Relaxed crystal structures

Pb2OF2 (P-4m2), relaxed in r2SCAN:
{"group": "P-4m2", "cell": {"a": 3.961, "c": 6.162}, "sites": [["Pb", "2g", 0, 0.5, 0.2441], ["O", "1a", 0, 0, 0], ["F", "1c", 0.5, 0.5, 0.5], ["F", "1d", 0, 0, 0.5]]}

PbClF (F-43m), relaxed in r2SCAN:
{"group": "F-43m", "cell": {"a": 6.549}, "sites": [["Pb", "4a", 0, 0, 0], ["Cl", "4c", 0.25, 0.25, 0.25], ["F", "4d", 0.75, 0.75, 0.75]]}

PbClF (F-43m), relaxed in PBEsol:
{"group": "F-43m", "cell": {"a": 6.499}, "sites": [["Pb", "4a", 0, 0, 0], ["Cl", "4c", 0.25, 0.25, 0.25], ["F", "4d", 0.75, 0.75, 0.75]]}

Pb2OF2 (P42/mcm), relaxed in r2SCAN:
{"group": "P4_2/mcm", "cell": {"a": 5.934, "c": 5.795}, "sites": [["Pb", "4i", 0.2178, 0.2178, 0], ["O", "2b", 0, 0, 0.25], ["F", "4e", 0, 0.5, 0.25]]}

Pb2OF2 (Cmme), relaxed in r2SCAN:
{"group": "Cmme", "cell": {"a": 5.643, "b": 12.125, "c": 5.762}, "sites": [["Pb", "8m", 0, 0.1089, 0.2159], ["O", "4a", 0.25, 0, 0], ["F", "4g", 0, 0.25, 0.8935], ["F", "4b", 0.25, 0, 0.5]]}
